Relaxed structures: Fm-3m CaTe(100) on P3221 SiO2(10-11)

5 cells of CaTe(100) on 3 of SiO2(10-11), with [031] along [1-10-1]; the film is strained by +2.8% and −3.8% in the plane and +0.4% along its normal. The learned potential PET-MAD placed the film on the substrate, for up to three pairs of terminations. DFT then relaxed up to 6 Å on each side of the interface, with the rest of the substrate held and the rest of the film rigid, and the same atoms of each slab alone.

The interface (30 Ca, 108 O, 54 Si and 30 Te atoms), relaxed in r2SCAN+rVV10:
222
Lattice="-7.311 -6.8404 0 7.311 -6.8404 0 0 0 50.4" pbc="T T F"
O -4.094 -6.699 6.703
O 0.78 -6.699 6.703
O 5.654 -6.699 6.703
O -1.694 -8.196 6.85
O 3.18 -8.196 6.85
O 0.743 -1.355 6.85
Si -2.732 -6.988 7.313
Si 2.142 -6.988 7.313
Si 7.016 -6.988 7.313
O -3.172 -10.365 7.435
O 1.702 -10.365 7.435
O -0.735 -3.524 7.435
Si -1.994 -9.377 7.893
Si 2.88 -9.377 7.893
Si 0.443 -2.537 7.893
O 0.51 -12.634 8.047
O -1.927 -5.794 8.047
O 2.947 -5.794 8.047
Si 0.67 -11.102 8.44
Si -1.767 -4.262 8.44
Si 3.107 -4.262 8.44
O -0.741 -10.239 8.457
O -3.178 -3.399 8.457
O 1.696 -3.399 8.457
O -2.891 -8.199 8.892
O 1.983 -8.199 8.892
O -0.454 -1.358 8.892
O 1.455 -11.072 9.89
O -0.982 -4.232 9.89
O 3.892 -4.232 9.89
Si -3.702 -7.757 10.282
Si 1.172 -7.757 10.282
Si 6.046 -7.757 10.282
O -3.898 -6.143 10.261
O 0.976 -6.143 10.261
O 5.85 -6.143 10.261
O -5.158 -8.42 10.483
O -0.284 -8.42 10.483
O 4.59 -8.42 10.483
Si -4.792 -4.936 10.9
Si 0.082 -4.936 10.9
Si 4.956 -4.936 10.9
O -1.33 -10.636 11.479
O -2.744 -8.309 11.458
O 2.13 -8.309 11.458
O -3.767 -3.795 11.479
O 1.107 -3.795 11.479
O -0.307 -1.468 11.458
Si -1.305 -9.024 11.605
Si 3.569 -9.024 11.605
Si 1.132 -2.183 11.605
O -5.636 -5.576 12.115
O -0.762 -5.576 12.115
O 4.112 -5.576 12.115
O -0.762 -8.64 13.074
O 4.112 -8.64 13.074
O 1.675 -1.8 13.074
Si 1.132 -12.033 13.584
Si -1.305 -5.192 13.584
Si 3.569 -5.192 13.584
O 1.107 -10.421 13.71
O -1.33 -3.581 13.71
O 3.544 -3.581 13.71
O -0.345 -12.648 13.779
O -2.782 -5.807 13.779
O 2.092 -5.807 13.779
Si -4.701 -9.226 14.255
Si 0.173 -9.226 14.255
Si -2.264 -2.385 14.255
O -5.219 -5.804 14.732
O -0.345 -5.804 14.732
O 4.529 -5.804 14.732
O -3.767 -8.031 14.8
O 1.107 -8.031 14.8
O 5.981 -8.031 14.8
Si -3.742 -6.419 14.927
Si 1.132 -6.419 14.927
Si 6.006 -6.419 14.927
O -0.762 -9.812 15.437
O 4.112 -9.812 15.437
O 1.675 -2.971 15.437
O -0.762 -12.876 16.395
O -3.199 -6.035 16.395
O 1.675 -6.035 16.395
Si -1.305 -9.428 16.905
Si 3.569 -9.428 16.905
Si 1.132 -2.588 16.905
O -6.204 -7.816 17.032
O -1.33 -7.816 17.032
O 3.544 -7.816 17.032
O -2.782 -10.043 17.1
O 2.092 -10.043 17.1
O -0.345 -3.202 17.1
Si 0.173 -13.462 17.577
Si -2.264 -6.621 17.577
Si 2.61 -6.621 17.577
O 1.107 -12.267 18.122
O -0.345 -10.04 18.053
O -1.33 -5.426 18.122
O 3.544 -5.426 18.122
O -2.782 -3.2 18.053
O 2.092 -3.2 18.053
Si 1.132 -10.655 18.248
Si -1.305 -3.814 18.248
Si 3.569 -3.814 18.248
O -3.199 -7.207 18.758
O 1.675 -7.207 18.758
O 6.549 -7.207 18.758
O -3.199 -10.271 19.717
O 1.675 -10.271 19.717
O -0.762 -3.431 19.717
Si -3.788 -6.873 20.221
Si 1.115 -6.781 20.199
Si 6.02 -6.835 20.246
O -5.258 -7.517 20.318
O 1.189 -5.167 20.314
O -1.345 -12.063 20.414
O 4.531 -7.428 20.435
O -0.411 -7.253 20.385
O -3.894 -5.282 20.478
Si 2.543 -10.853 20.949
Si -2.189 -10.77 20.876
Si 0.215 -4.007 20.874
O -1.161 -9.593 21.256
O -2.83 -7.534 21.339
O 2.026 -7.506 21.307
O 3.577 -9.694 21.355
O -0.305 -0.605 21.377
Si 3.518 -8.088 21.512
Si -1.297 -7.999 21.511
O 1.127 -2.833 21.481
Si 1.18 -1.222 21.565
O -0.664 -4.62 22.079
O 1.585 -11.213 22.218
O 4.258 -4.262 22.208
O -5.396 -7.668 22.939
O 3.89 -7.751 23.017
O -0.825 -7.646 22.994
Si -1.104 -4.251 23.582
Si 3.89 -4.03 23.745
O -1.613 -2.745 23.704
Si 1.346 -10.9 23.793
O -2.279 -5.307 23.922
O 0.687 -9.47 24.034
O 6.035 -7.076 24.125
O 2.612 -4.938 24.054
O -3.648 -9.323 24.2
Si 4.894 -8.251 24.179
Si -4.842 -8.141 24.403
Si -0.074 -8.074 24.36
O 0.385 -12.009 24.474
O 2.749 -11.032 24.59
O 1.101 -6.978 24.607
O 0.101 -4.508 24.647
O -2.162 -11.402 24.708
Si -1.018 -12.605 24.963
O -4.124 -6.784 25.022
Si 1.386 -5.445 24.963
Si -3.469 -5.315 24.991
O 1.326 -1.848 25.323
O 4.167 -8.339 25.558
O -1.071 -8.125 25.608
Ca -2.037 -9.933 26.531
Te -2.504 -4.417 27.202
Ca 0.558 -2.452 27.171
Te 6.264 -6.346 27.414
Te 1.957 -5.29 27.38
Ca 3.452 -8.185 27.5
Ca -0.876 -7.028 27.634
Te 0.755 -9.613 27.918
Ca -5.346 -5.542 27.938
Te -3.889 -8.202 28.079
Te 0.399 -2.694 30.737
Te 3.472 -8.155 30.823
Te -0.909 -6.76 30.906
Te -2.432 -10.947 30.985
Ca 0.465 -9.554 30.956
Ca -3.862 -8.233 31.036
Ca 6.323 -6.776 31.021
Te -5.345 -5.462 31.017
Ca 1.988 -5.388 30.962
Ca -2.436 -4.085 30.988
Ca -2.424 -10.91 34.124
Te 0.5 -9.542 34.124
Te -3.886 -8.174 34.124
Ca 3.425 -8.174 34.124
Ca -0.962 -6.805 34.124
Te 6.349 -6.805 34.124
Ca -5.349 -5.437 34.124
Te 1.962 -5.437 34.124
Te -2.424 -4.069 34.124
Ca 0.5 -2.701 34.124
Te -2.424 -10.91 37.317
Ca 0.5 -9.542 37.317
Ca -3.886 -8.174 37.317
Te 3.425 -8.174 37.317
Te -0.962 -6.805 37.317
Ca 6.349 -6.805 37.317
Te -5.349 -5.437 37.317
Ca 1.962 -5.437 37.317
Ca -2.424 -4.069 37.317
Te 0.5 -2.701 37.317
Ca -2.418 -10.906 40.527
Te 0.5 -9.539 40.472
Te -3.887 -8.171 40.472
Ca 3.431 -8.17 40.527
Ca -0.956 -6.802 40.527
Te 6.349 -6.803 40.472
Ca -5.342 -5.434 40.527
Te 1.962 -5.435 40.472
Te -2.424 -4.067 40.472
Ca 0.507 -2.697 40.527
Ca 0.505 -9.538 43.569
Ca -3.882 -8.17 43.569
Ca 6.354 -6.802 43.569
Ca 1.967 -5.434 43.569
Ca -2.42 -4.066 43.569
Te -2.421 -10.905 43.741
Te 3.428 -8.169 43.741
Te -0.959 -6.801 43.741
Te -5.345 -5.433 43.741
Te 0.504 -2.697 43.741

The strained slab of Fm-3m CaTe(100) alone (30 Ca and 30 Te atoms), relaxed in r2SCAN+rVV10:
60
Lattice="-7.311 -6.8404 0 7.311 -6.8404 0 0 0 30.24" pbc="T T F"
Te 0.484 -9.527 7.102
Te -3.902 -8.161 7.102
Te 6.332 -6.792 7.098
Te 1.943 -5.424 7.103
Te -2.443 -4.055 7.1
Ca -2.438 -10.896 7.276
Ca 3.406 -8.16 7.273
Ca -0.979 -6.791 7.276
Ca -5.365 -5.426 7.273
Ca 0.482 -2.689 7.274
Ca 0.484 -9.529 10.313
Ca -3.904 -8.162 10.313
Ca 6.334 -6.792 10.311
Ca 1.942 -5.426 10.311
Ca -2.444 -4.057 10.313
Te -2.441 -10.896 10.37
Te 3.406 -8.16 10.369
Te -0.983 -6.792 10.37
Te -5.365 -5.423 10.37
Te 0.48 -2.688 10.368
Ca -2.443 -10.898 13.525
Te 0.481 -9.53 13.525
Te -3.905 -8.162 13.525
Ca 3.406 -8.162 13.525
Ca -0.981 -6.794 13.525
Te 6.33 -6.794 13.525
Ca -5.367 -5.426 13.525
Te 1.944 -5.426 13.525
Te -2.443 -4.058 13.525
Ca 0.481 -2.69 13.525
Te -2.443 -10.898 16.717
Ca 0.481 -9.53 16.717
Ca -3.905 -8.162 16.717
Te 3.406 -8.162 16.717
Te -0.981 -6.794 16.717
Ca 6.33 -6.794 16.717
Te -5.367 -5.426 16.717
Ca 1.944 -5.426 16.717
Ca -2.443 -4.058 16.717
Te 0.481 -2.69 16.717
Ca -2.437 -10.894 19.928
Te 0.481 -9.527 19.872
Te -3.905 -8.159 19.872
Ca 3.412 -8.158 19.928
Ca -0.974 -6.79 19.928
Te 6.33 -6.791 19.872
Ca -5.361 -5.422 19.928
Te 1.944 -5.423 19.872
Te -2.443 -4.055 19.872
Ca 0.488 -2.686 19.928
Ca 0.486 -9.527 22.969
Ca -3.901 -8.159 22.969
Ca 6.335 -6.79 22.969
Ca 1.948 -5.422 22.969
Ca -2.438 -4.054 22.969
Te -2.44 -10.894 23.142
Te 3.409 -8.158 23.142
Te -0.977 -6.79 23.142
Te -5.364 -5.421 23.142
Te 0.485 -2.685 23.142

The interface (30 Ca, 108 O, 54 Si and 30 Te atoms), relaxed in r2SCAN+rVV10:
222
Lattice="-7.311 -6.8404 0 7.311 -6.8404 0 0 0 53.76" pbc="T T F"
O -0.618 -11.086 7.348
O -3.055 -4.245 7.348
O 1.819 -4.245 7.348
Si -1.241 -10.576 8.641
Si -3.678 -3.736 8.641
Si 1.196 -3.736 8.641
O -1.223 -8.845 8.84
O 3.651 -8.845 8.84
O 1.214 -2.004 8.84
O -2.802 -10.886 9.028
O 2.072 -10.886 9.028
O -0.365 -4.046 9.028
Si -1.845 -7.809 9.803
Si 3.029 -7.809 9.803
Si 0.592 -0.969 9.803
O -6.16 -6.359 9.899
O -1.286 -6.359 9.899
O 3.588 -6.359 9.899
O -0.416 -11.012 10.037
O -2.853 -4.172 10.037
O 2.021 -4.172 10.037
Si 1.095 -11.535 10.09
Si -1.342 -4.695 10.09
Si 3.532 -4.695 10.09
O -3.141 -8.167 10.646
O 1.733 -8.167 10.646
O -0.704 -1.326 10.646
O 1.631 -11.27 11.597
O -0.806 -4.429 11.597
O 4.068 -4.429 11.597
Si -3.751 -7.775 12.12
Si 1.123 -7.775 12.12
Si 5.997 -7.775 12.12
O -5.261 -8.377 12.215
O -0.387 -8.377 12.215
O 4.487 -8.377 12.215
O -3.767 -6.181 12.223
O 1.107 -6.181 12.223
O 5.981 -6.181 12.223
Si -4.716 -4.979 12.749
Si 0.158 -4.979 12.749
Si 5.032 -4.979 12.749
O -2.799 -8.429 13.235
O 2.075 -8.429 13.235
O -0.362 -1.588 13.235
O -1.33 -10.636 13.294
O -3.767 -3.795 13.294
O 1.107 -3.795 13.294
Si -1.305 -9.024 13.421
Si 3.569 -9.024 13.421
Si 1.132 -2.183 13.421
O -5.636 -5.576 13.931
O -0.762 -5.576 13.931
O 4.112 -5.576 13.931
O -0.762 -8.64 14.889
O 4.112 -8.64 14.889
O 1.675 -1.8 14.889
Si 1.132 -12.033 15.399
Si -1.305 -5.192 15.399
Si 3.569 -5.192 15.399
O 1.107 -10.421 15.525
O -1.33 -3.581 15.525
O 3.544 -3.581 15.525
O -0.345 -12.648 15.594
O -2.782 -5.807 15.594
O 2.092 -5.807 15.594
Si -4.701 -9.226 16.07
Si 0.173 -9.226 16.07
Si -2.264 -2.385 16.07
O -5.219 -5.804 16.547
O -0.345 -5.804 16.547
O 4.529 -5.804 16.547
O -3.767 -8.031 16.616
O 1.107 -8.031 16.616
O 5.981 -8.031 16.616
Si -3.742 -6.419 16.742
Si 1.132 -6.419 16.742
Si 6.006 -6.419 16.742
O -0.762 -9.812 17.252
O 4.112 -9.812 17.252
O 1.675 -2.971 17.252
O -0.762 -12.876 18.21
O -3.199 -6.035 18.21
O 1.675 -6.035 18.21
Si -1.305 -9.428 18.72
Si 3.569 -9.428 18.72
Si 1.132 -2.588 18.72
O -6.204 -7.816 18.847
O -1.33 -7.816 18.847
O 3.544 -7.816 18.847
O -2.782 -10.043 18.915
O 2.092 -10.043 18.915
O -0.345 -3.202 18.915
Si 0.173 -13.462 19.392
Si -2.264 -6.621 19.392
Si 2.61 -6.621 19.392
O 1.107 -12.267 19.937
O -0.345 -10.04 19.869
O -1.33 -5.426 19.937
O 3.544 -5.426 19.937
O -2.782 -3.2 19.869
O 2.092 -3.2 19.869
Si 1.132 -10.655 20.064
Si -1.305 -3.814 20.064
Si 3.569 -3.814 20.064
O -3.199 -7.207 20.574
O 1.675 -7.207 20.574
O 6.549 -7.207 20.574
O -3.199 -10.271 21.532
O 1.675 -10.271 21.532
O -0.762 -3.431 21.532
Si -3.756 -6.78 22.037
Si 1.077 -6.775 21.998
Si 5.938 -6.787 22.004
O -0.384 -7.396 22.088
O 4.419 -7.35 22.085
O -3.741 -5.172 22.139
O -1.32 -12.044 22.184
O 1.144 -5.188 22.171
O -5.292 -7.277 22.281
Si 2.614 -10.852 22.72
Si -2.251 -10.813 22.728
Si 0.202 -3.972 22.711
O -1.247 -9.623 23.125
O 3.564 -9.601 23.108
O -2.775 -7.433 23.129
O 1.161 -2.738 23.076
Si -1.301 -8.03 23.286
Si 3.59 -8.032 23.304
O 1.988 -7.427 23.327
O -0.502 -0.617 23.357
Si 1.199 -1.189 23.457
O 1.71 -11.36 23.939
O -0.714 -4.491 23.902
O 4.166 -4.49 23.936
O -0.494 -7.617 24.626
O 4.384 -7.612 24.63
O -5.686 -7.726 24.934
Si 5.952 -7.704 25.042
Si 1.033 -7.729 25.076
O 1.633 -9.168 25.284
O -3.464 -9.108 25.308
O -0.857 -2.328 25.332
Si 1.343 -10.788 25.442
Si -1.145 -3.952 25.399
Si 3.706 -3.877 25.41
O -2.706 -4.156 25.596
O 2.157 -4.243 25.574
O -0.219 -10.972 25.724
O -3.551 -6.567 25.744
Si -4.385 -7.922 26.038
O 1.542 -6.629 26.025
O 6.351 -6.559 26.011
O -0.227 -4.701 26.444
O 4.663 -4.57 26.486
O 2.266 -11.415 26.554
Si -3.51 -5.186 26.638
Si 1.331 -5.102 26.715
Si -1.121 -11.901 26.759
O -2.875 -5.306 28.03
O -0.682 -11.924 28.247
O 1.812 -5.06 28.164
Te -5.019 -8.381 28.298
Ca 7.082 -6.849 29.818
Ca -1.05 -10.348 30.119
Ca -2.686 -5.689 30.123
Te -0.046 -7.464 30.18
Ca 1.329 -4.673 30.22
Te -1.326 -2.895 30.255
Te 1.763 -11.407 30.493
Ca 2.992 -8.597 30.546
Te 4.235 -5.792 30.47
Te -1.459 -9.965 33.432
Ca 0.02 -7.255 33.448
Te -2.854 -5.898 33.449
Te 0.094 -0.4 33.448
Ca 4.457 -5.87 33.543
Te 1.5 -4.476 33.459
Ca -1.395 -3.104 33.457
Ca 1.515 -11.36 33.555
Te 2.962 -8.6 33.599
Ca -4.352 -8.592 33.664
Te 1.514 -11.341 36.69
Ca -1.411 -9.973 36.69
Te -4.335 -8.604 36.69
Ca 2.976 -8.604 36.69
Te 0.051 -7.236 36.69
Ca -2.873 -5.868 36.69
Te 4.438 -5.868 36.69
Ca 1.514 -4.5 36.69
Te -1.411 -3.132 36.69
Ca 0.051 -0.396 36.69
Ca 1.514 -11.341 39.883
Te -1.411 -9.973 39.883
Ca -4.335 -8.604 39.883
Te 2.976 -8.604 39.883
Ca 0.051 -7.236 39.883
Te -2.873 -5.868 39.883
Ca 4.438 -5.868 39.883
Te 1.514 -4.5 39.883
Ca -1.411 -3.132 39.883
Te 0.051 -0.396 39.883
Te 1.513 -11.338 43.038
Te -4.335 -8.602 43.038
Te 0.051 -7.234 43.038
Te 4.438 -5.866 43.038
Te -1.411 -3.13 43.038
Ca -1.417 -9.969 43.094
Ca 2.969 -8.601 43.094
Ca -2.88 -5.864 43.094
Ca 1.507 -4.496 43.094
Ca 0.045 -0.392 43.094
Ca 1.509 -11.337 46.135
Ca -4.34 -8.601 46.135
Ca 0.046 -7.233 46.135
Ca 4.433 -5.865 46.135
Ca -1.416 -3.129 46.135
Te -1.414 -9.968 46.307
Te 2.972 -8.6 46.307
Te -2.877 -5.864 46.307
Te 1.51 -4.496 46.307
Te 0.048 -0.392 46.307
